Relaxed surfaces of Mg4FeRh5 (P4/mmm)

Miller indices refer to the conventional cell with roughly a = 3.1 Å, c = 15.5 Å. A slab's termination, or an adsorbate's site, needn't be the most stable one. Unless it was free, the lattice is the bulk crystal's, which may come from another functional.

A (110) slab (5 Fe, 20 Mg and 25 Rh atoms, net moment 23.7 μB), relaxed in r2SCAN:
50
Lattice="4.3349 0 0 0 15.3838 0 0 0 23.0098" pbc="T T F"
Mg 2.167 3.008 7.049
Mg 2.167 12.376 7.049
Mg 2.167 6.133 7.061
Mg 2.167 9.251 7.061
Rh 0 4.576 7.241
Rh 0 7.692 7.241
Rh 0 10.807 7.241
Fe 2.167 0 7.349
Rh 0 1.404 7.329
Rh 0 13.979 7.329
Rh 2.167 4.574 9.284
Mg 0 6.141 9.347
Rh 2.167 7.692 9.29
Mg 0 9.243 9.347
Rh 2.167 10.81 9.284
Fe 0 0 9.387
Rh 2.167 1.449 9.378
Mg 0 3.069 9.356
Mg 0 12.314 9.356
Rh 2.167 13.935 9.378
Fe 2.167 0 11.505
Rh 0 1.44 11.505
Mg 2.167 3.1 11.505
Rh 0 4.595 11.505
Mg 2.167 6.145 11.505
Rh 0 7.692 11.505
Mg 2.167 9.239 11.505
Rh 0 10.789 11.505
Mg 2.167 12.284 11.505
Rh 0 13.944 11.505
Fe 0 0 13.623
Rh 2.167 1.449 13.631
Rh 2.167 13.935 13.631
Mg 0 3.069 13.654
Rh 2.167 4.574 13.726
Mg 0 6.141 13.663
Rh 2.167 7.692 13.72
Mg 0 9.243 13.663
Rh 2.167 10.81 13.726
Mg 0 12.314 13.654
Fe 2.167 0 15.661
Rh 0 1.404 15.681
Rh 0 13.979 15.681
Rh 0 4.576 15.769
Rh 0 7.692 15.769
Rh 0 10.807 15.769
Mg 2.167 6.133 15.949
Mg 2.167 9.251 15.949
Mg 2.167 3.008 15.961
Mg 2.167 12.376 15.961

A (001) slab (1 Fe, 4 Mg and 5 Rh atoms, net moment 4.9 μB), relaxed in r2SCAN with the first 4 atoms held:
10
Lattice="3.0652 0 0 0 3.0652 0 0 0 28.1024" pbc="T T F"
Rh 1.533 1.533 11.824
Mg 0 0 13.382
Rh 1.533 1.533 14.943
Mg 0 0 16.477
Mg 0 0 7.224
Rh 1.533 1.533 8.653
Mg 0 0 10.261
Rh 1.533 1.533 18.071
Fe 0 0 19.515
Rh 1.533 1.533 20.846

A (105) slab (5 Fe, 20 Mg and 25 Rh atoms, net moment 23.4 μB), relaxed in r2SCAN:
50
Lattice="3.0652 0 0 0 21.7153 0 0 0 23.1974" pbc="T T F"
Mg 0 6.527 7.14
Mg 0 10.942 7.095
Mg 0 2.112 7.2
Mg 0 15.306 7.189
Rh 1.533 4.324 7.313
Rh 1.533 8.741 7.256
Rh 1.533 13.152 7.322
Rh 1.533 21.515 7.396
Rh 1.533 17.523 7.49
Fe 0 19.552 7.48
Rh 1.533 10.911 9.307
Rh 1.533 2.171 9.403
Mg 0 4.352 9.43
Rh 1.533 6.529 9.363
Mg 0 8.716 9.365
Mg 0 13.081 9.418
Mg 0 0.012 9.526
Rh 1.533 15.302 9.498
Fe 0 17.378 9.503
Rh 1.533 19.477 9.51
Rh 1.533 8.737 11.525
Mg 0 10.914 11.474
Mg 0 2.186 11.625
Rh 1.533 4.367 11.599
Mg 0 6.549 11.572
Rh 1.533 13.151 11.627
Fe 0 15.225 11.599
Rh 1.533 17.299 11.571
Mg 0 19.536 11.723
Rh 1.533 21.713 11.672
Mg 0 8.723 13.672
Rh 1.533 10.973 13.687
Fe 0 13.072 13.694
Rh 1.533 15.148 13.7
Mg 0 0.019 13.833
Rh 1.533 2.206 13.834
Mg 0 4.383 13.767
Rh 1.533 6.564 13.795
Mg 0 17.37 13.78
Rh 1.533 19.54 13.891
Fe 0 10.899 15.718
Rh 1.533 12.927 15.707
Rh 1.533 8.935 15.802
Rh 1.533 4.411 15.885
Rh 1.533 17.299 15.875
Rh 1.533 21.709 15.941
Mg 0 6.623 15.998
Mg 0 15.144 16.008
Mg 0 2.208 16.057
Mg 0 19.508 16.103

A (111) slab (5 Fe, 20 Mg and 25 Rh atoms, net moment 22.9 μB), relaxed in r2SCAN with the first 18 atoms held:
50
Lattice="4.3349 0 0 2.1674 15.5357 0 0 0 24.8539" pbc="T T F"
Rh 4.335 0.496 10.587
Mg 2.167 2.101 10.813
Rh 4.335 3.62 11.027
Mg 2.167 5.167 11.245
Rh 4.335 6.709 11.463
Mg 2.167 8.252 11.68
Rh 4.335 9.799 11.898
Mg 2.167 11.318 12.112
Rh 4.335 12.923 12.338
Fe 2.167 14.326 12.536
Rh 2.167 0.194 12.733
Mg 4.335 1.799 12.96
Rh 2.167 3.318 13.174
Mg 4.335 4.864 13.391
Rh 2.167 6.407 13.609
Mg 4.335 7.95 13.826
Rh 2.167 9.496 14.044
Mg 4.335 11.015 14.258
Mg 2.167 8.938 7.327
Rh 4.335 7.451 7.393
Rh 4.335 10.389 7.691
Mg 2.167 11.972 7.683
Rh 4.335 13.507 8.186
Fe 2.167 14.893 8.378
Rh 2.167 0.757 8.568
Mg 4.335 2.391 8.556
Rh 2.167 3.904 8.938
Mg 4.335 5.446 9.079
Rh 2.167 7.01 9.17
Mg 4.335 8.588 9.615
Rh 2.167 10.147 9.735
Mg 4.335 11.609 9.983
Rh 2.167 13.191 10.209
Fe 4.335 14.618 10.416
Rh 2.167 12.6 14.452
Fe 4.335 14.028 14.648
Rh 2.167 15.447 14.853
Mg 2.167 1.51 15.07
Rh 4.335 2.995 15.361
Mg 2.167 4.564 15.543
Rh 4.335 6.127 15.736
Mg 2.167 7.627 16.076
Rh 4.335 9.188 16.119
Mg 2.167 10.712 16.509
Rh 4.335 12.355 16.498
Fe 2.167 13.74 16.671
Rh 4.335 15.136 16.881
Mg 4.335 1.132 17.376
Rh 2.167 2.659 17.365
Mg 4.335 4.251 17.659
